Relaxed structures: Pnma NiSi(001) on Pm-3m Na3OCl(100)

6 cells of NiSi(001) on 5 of Na3OCl(100), with [100] along [012]; the film is strained by −0.7% and −3.0% in the plane and +2.3% along its normal. The learned potential PET-MAD placed the film on the substrate, for up to three pairs of terminations. DFT then relaxed up to 6 Å on each side of the interface, with the rest of the substrate held and the rest of the film rigid, and the same atoms of each slab alone.

The interface (25 Cl, 75 Na, 60 Ni, 25 O and 60 Si atoms), relaxed in r2SCAN+rVV10:
245
Lattice="4.4327 8.8654 0 -8.8654 4.4327 0 0 0 48" pbc="T T F"
Na -2.216 2.217 6.506
Na -6.649 6.65 6.506
Na -2.216 6.65 6.506
Na 2.217 6.65 6.506
Na -2.216 11.082 6.506
Cl -4.441 4.435 6.612
Cl -0.008 4.435 6.612
Cl -4.441 8.867 6.612
Cl -0.008 8.867 6.612
Cl 4.425 8.867 6.612
Na -4.434 2.222 8.698
O -2.217 2.218 8.683
Na -0.001 2.222 8.698
Na -6.661 4.434 8.704
Na -2.228 4.434 8.704
Na 2.204 4.435 8.704
O -6.65 6.651 8.683
Na -4.434 6.655 8.698
O -2.217 6.651 8.683
Na -0.001 6.655 8.698
O 2.216 6.651 8.683
Na -2.228 8.867 8.704
Na 2.204 8.867 8.704
Na -4.434 11.087 8.698
O -2.217 11.084 8.683
Cl -0.004 0.008 10.908
Na -2.222 2.21 10.903
Cl -4.436 4.44 10.908
Cl -0.004 4.44 10.908
Na -6.655 6.643 10.903
Na -2.222 6.643 10.903
Na 2.211 6.643 10.903
Cl -4.436 8.873 10.908
Cl -0.004 8.873 10.908
Na -2.222 11.075 10.903
Na -4.433 2.216 13.116
O -2.216 2.216 13.116
Na 0 2.216 13.116
Na -6.649 4.433 13.116
Na -2.216 4.433 13.116
Na 2.216 4.433 13.116
O -6.649 6.649 13.116
Na -4.433 6.649 13.116
O -2.216 6.649 13.116
Na 0 6.649 13.116
O 2.216 6.649 13.116
Na -2.216 8.865 13.116
Na 2.216 8.865 13.116
Na -4.433 11.082 13.116
O -2.216 11.082 13.116
Cl 0 0 15.333
Na -2.216 2.216 15.333
Cl -4.433 4.433 15.333
Cl 0 4.433 15.333
Na -6.649 6.649 15.333
Na -2.216 6.649 15.333
Na 2.216 6.649 15.333
Cl -4.433 8.865 15.333
Cl 0 8.865 15.333
Na -2.216 11.082 15.333
Na -4.433 2.216 17.549
O -2.216 2.216 17.549
Na 0 2.216 17.549
Na -6.649 4.433 17.549
Na -2.216 4.433 17.549
Na 2.216 4.433 17.549
O -6.649 6.649 17.549
Na -4.433 6.649 17.549
O -2.216 6.649 17.549
Na 0 6.649 17.549
O 2.216 6.649 17.549
Na -2.216 8.865 17.549
Na 2.216 8.865 17.549
Na -4.433 11.082 17.549
O -2.216 11.082 17.549
Cl 0 0 19.765
Na -2.216 2.216 19.765
Cl -4.433 4.433 19.765
Cl 0 4.433 19.765
Na -6.649 6.649 19.765
Na -2.216 6.649 19.765
Na 2.216 6.649 19.765
Cl -4.433 8.865 19.765
Cl 0 8.865 19.765
Na -2.216 11.082 19.765
Na -4.433 2.216 21.982
O -2.216 2.216 21.982
Na 0 2.216 21.982
Na -6.649 4.433 21.982
Na -2.216 4.433 21.982
Na 2.216 4.433 21.982
O -6.649 6.649 21.982
Na -4.433 6.649 21.982
O -2.216 6.649 21.982
Na 0 6.649 21.982
O 2.216 6.649 21.982
Na -2.216 8.865 21.982
Na 2.216 8.865 21.982
Na -4.433 11.082 21.982
O -2.216 11.082 21.982
Cl -4.346 4.387 23.701
Cl -4.311 8.984 23.849
Na -6.484 6.86 24.112
Cl -0.009 4.465 24.212
Na 2.451 6.477 24.224
Na -2.298 11.192 24.236
Cl -4.558 13.019 24.165
Na -2.576 2.236 24.272
Na -2.353 6.695 24.322
Cl 0.02 8.829 24.338
O -5.964 6.56 26.137
Na 0.245 6.64 26.053
Na -4.889 4.325 26.179
Na -7.603 5.125 26.259
Na -5.208 8.654 26.263
O -3.363 2.52 26.632
Na -1.563 4.127 26.55
O 2.32 5.987 26.634
O -1.833 6.328 26.747
Na 1.9 9.2 26.872
Na -0.994 10.021 26.939
O -2.21 11.99 26.865
Na -4.424 11.52 26.965
Na 1.337 3.319 27.279
Na -4.109 6.443 27.308
Si -3.271 2.819 28.289
Si 2.01 5.999 28.303
Si -1.365 6.67 28.318
Si -6.362 3.572 28.47
Si -0.39 1.014 28.623
Si -3.861 8.732 28.81
Ni 0.619 7.599 29.013
Ni -1.149 3.071 29.119
Ni -4.39 4.571 29.215
Ni -6.937 5.754 29.185
Ni -1.688 8.764 29.24
Ni 0.114 5.195 29.44
Ni -4.897 10.546 29.383
Ni -6.052 8.429 29.689
Ni 1.943 9.947 29.673
Ni -0.574 11.091 29.736
Ni -3.8 12.635 29.804
Ni -3.075 6.819 29.862
Si -2.217 4.762 30.138
Si 2.745 7.852 30.052
Si -2.781 10.572 30.231
Si 0.801 3.078 30.273
Si -5.214 6.279 30.399
Si 0.042 9.064 30.541
Si -1.557 2.404 31.238
Si 0.607 6.682 31.173
Si -4.5 3.8 31.327
Si -7.499 5.221 31.341
Si -2.29 8.231 31.404
Si -5.293 9.728 31.392
Ni 1.416 4.626 31.902
Ni -1.519 6.079 31.931
Ni 3.575 9.081 31.886
Ni -4.482 7.632 31.982
Ni 0.753 10.577 31.985
Ni -2.247 11.992 31.956
Ni 0.307 2.422 32.566
Ni -2.605 3.906 32.606
Ni -5.58 5.384 32.62
Ni 2.465 6.871 32.558
Ni -3.372 9.829 32.621
Ni -0.357 8.307 32.653
Si -0.454 4.545 33.218
Si -3.41 6.003 33.206
Si -6.395 7.502 33.214
Si 1.779 8.977 33.247
Si -1.186 10.439 33.218
Si -4.205 11.941 33.176
Si -0.4 0.972 34.144
Si -3.355 2.45 34.144
Si -6.31 3.928 34.144
Si 1.816 5.405 34.144
Si -1.139 6.883 34.144
Si -4.094 8.36 34.144
Ni -1.188 3.088 34.783
Ni -4.143 4.565 34.783
Ni -7.098 6.043 34.783
Ni 1.029 7.521 34.783
Ni -1.927 8.998 34.783
Ni -4.882 10.476 34.783
Ni -0.08 5.305 35.439
Ni -3.035 6.782 35.439
Ni -5.99 8.26 35.439
Ni 2.137 9.737 35.439
Ni -0.818 11.215 35.439
Ni -3.773 12.693 35.439
Si 0.709 3.189 36.078
Si -2.247 4.666 36.078
Si -5.202 6.144 36.078
Si 2.925 7.621 36.078
Si -0.03 9.099 36.078
Si -2.985 10.576 36.078
Si -1.567 2.327 36.982
Si -4.522 3.805 36.982
Si -7.478 5.282 36.982
Si 0.649 6.76 36.982
Si -2.306 8.237 36.982
Si -5.261 9.715 36.982
Ni 1.439 4.646 37.628
Ni -1.517 6.124 37.628
Ni -4.472 7.601 37.628
Ni 3.655 9.079 37.628
Ni 0.7 10.556 37.628
Ni -2.255 12.034 37.628
Ni 0.323 2.416 38.26
Ni -2.632 3.893 38.26
Ni -5.587 5.371 38.26
Ni 2.539 6.848 38.26
Ni -0.416 8.326 38.26
Ni -3.371 9.803 38.26
Si -0.466 4.529 38.875
Si -3.421 6.007 38.875
Si -6.376 7.484 38.875
Si 1.75 8.962 38.875
Si -1.205 10.44 38.875
Si -4.16 11.917 38.875
Si -0.4 0.969 39.872
Si -3.355 2.446 39.872
Si -6.31 3.924 39.872
Si 1.817 5.401 39.872
Si -1.139 6.879 39.872
Si -4.094 8.356 39.872
Ni -1.201 3.059 40.39
Ni -4.156 4.536 40.39
Ni -7.111 6.014 40.39
Ni 1.015 7.492 40.39
Ni -1.94 8.969 40.39
Ni -4.895 10.447 40.39
Ni -0.111 5.242 41.044
Ni -3.066 6.72 41.044
Ni -6.021 8.197 41.044
Ni 2.106 9.675 41.044
Ni -0.849 11.153 41.044
Ni -3.804 12.63 41.044
Si 0.71 3.186 41.543
Si -2.245 4.663 41.543
Si -5.2 6.141 41.543
Si 2.926 7.619 41.543
Si -0.029 9.096 41.543
Si -2.984 10.574 41.543

The strained slab of Pnma NiSi(001) alone (60 Ni and 60 Si atoms), relaxed in r2SCAN+rVV10:
120
Lattice="4.4327 8.8654 0 -8.8654 4.4327 0 0 0 26.88" pbc="T T F"
Si -3.109 2.854 6.842
Si 1.994 5.844 6.842
Si -0.562 0.765 7.142
Si -1.205 6.627 7.142
Si -6.314 3.847 7.286
Si -4.153 8.309 7.288
Ni -0.992 2.942 7.539
Ni 0.794 7.59 7.539
Ni -4.237 4.643 7.593
Ni -7.276 5.948 7.591
Ni -1.896 8.799 7.591
Ni -4.764 10.447 7.593
Ni 0.207 5.168 8.108
Ni -6.239 8.461 8.095
Ni 1.855 9.885 8.107
Ni -0.508 11.137 8.095
Ni -3.075 6.7 8.33
Ni -3.815 12.611 8.33
Si -2.105 4.657 8.584
Si 2.834 7.729 8.583
Si -5.329 6.33 8.656
Si -2.759 10.586 8.656
Si 0.748 3.108 8.896
Si -0.117 9.082 8.897
Si -1.595 2.331 9.677
Si -4.481 3.826 9.672
Si 0.667 6.741 9.677
Si -5.271 9.761 9.672
Si -7.485 5.243 9.788
Si -2.335 8.209 9.789
Ni -1.487 6.071 10.334
Ni -4.518 7.624 10.35
Ni 3.594 9.072 10.334
Ni -2.21 12.011 10.35
Ni 1.448 4.658 10.394
Ni 0.703 10.572 10.394
Ni 0.308 2.431 11.043
Ni -2.623 3.91 10.988
Ni -5.547 5.37 10.998
Ni 2.547 6.865 10.988
Ni -0.395 8.324 11.044
Ni -3.397 9.835 10.998
Si -0.462 4.548 11.65
Si -3.402 6.029 11.607
Si -6.371 7.489 11.645
Si 1.761 8.977 11.65
Si -1.206 10.447 11.645
Si -4.156 11.947 11.607
Si -0.396 0.979 12.56
Si -3.352 2.456 12.56
Si -6.307 3.934 12.56
Si 1.82 5.412 12.56
Si -1.135 6.889 12.56
Si -4.09 8.367 12.56
Ni -1.184 3.094 13.199
Ni -4.139 4.572 13.199
Ni -7.095 6.05 13.199
Ni 1.032 7.527 13.199
Ni -1.923 9.005 13.199
Ni -4.878 10.482 13.199
Ni -0.076 5.311 13.856
Ni -3.031 6.789 13.856
Ni -5.987 8.266 13.856
Ni 2.14 9.744 13.856
Ni -0.815 11.221 13.856
Ni -3.77 12.699 13.856
Si 0.712 3.195 14.495
Si -2.243 4.673 14.495
Si -5.198 6.15 14.495
Si 2.928 7.628 14.495
Si -0.027 9.105 14.495
Si -2.982 10.583 14.495
Si -1.564 2.334 15.399
Si -4.519 3.811 15.399
Si -7.474 5.289 15.399
Si 0.652 6.766 15.399
Si -2.303 8.244 15.399
Si -5.258 9.722 15.399
Ni 1.442 4.653 16.044
Ni -1.513 6.13 16.044
Ni -4.468 7.608 16.044
Ni 3.658 9.085 16.044
Ni 0.703 10.563 16.044
Ni -2.252 12.041 16.044
Ni 0.326 2.422 16.676
Ni -2.629 3.9 16.676
Ni -5.584 5.377 16.676
Ni 2.543 6.855 16.676
Ni -0.412 8.332 16.676
Ni -3.368 9.81 16.676
Si -0.462 4.536 17.292
Si -3.418 6.013 17.292
Si -6.373 7.491 17.292
Si 1.754 8.969 17.292
Si -1.201 10.446 17.292
Si -4.157 11.924 17.292
Si -0.396 0.975 18.289
Si -3.352 2.453 18.289
Si -6.307 3.93 18.289
Si 1.82 5.408 18.289
Si -1.135 6.885 18.289
Si -4.09 8.363 18.289
Ni -1.198 3.065 18.806
Ni -4.153 4.543 18.806
Ni -7.108 6.021 18.806
Ni 1.019 7.498 18.806
Ni -1.937 8.976 18.806
Ni -4.892 10.453 18.806
Ni -0.107 5.249 19.461
Ni -3.062 6.726 19.461
Ni -6.017 8.204 19.461
Ni 2.109 9.681 19.461
Ni -0.846 11.159 19.461
Ni -3.801 12.637 19.461
Si 0.713 3.192 19.959
Si -2.242 4.67 19.959
Si -5.197 6.147 19.959
Si 2.93 7.625 19.959
Si -0.025 9.103 19.959
Si -2.98 10.58 19.959
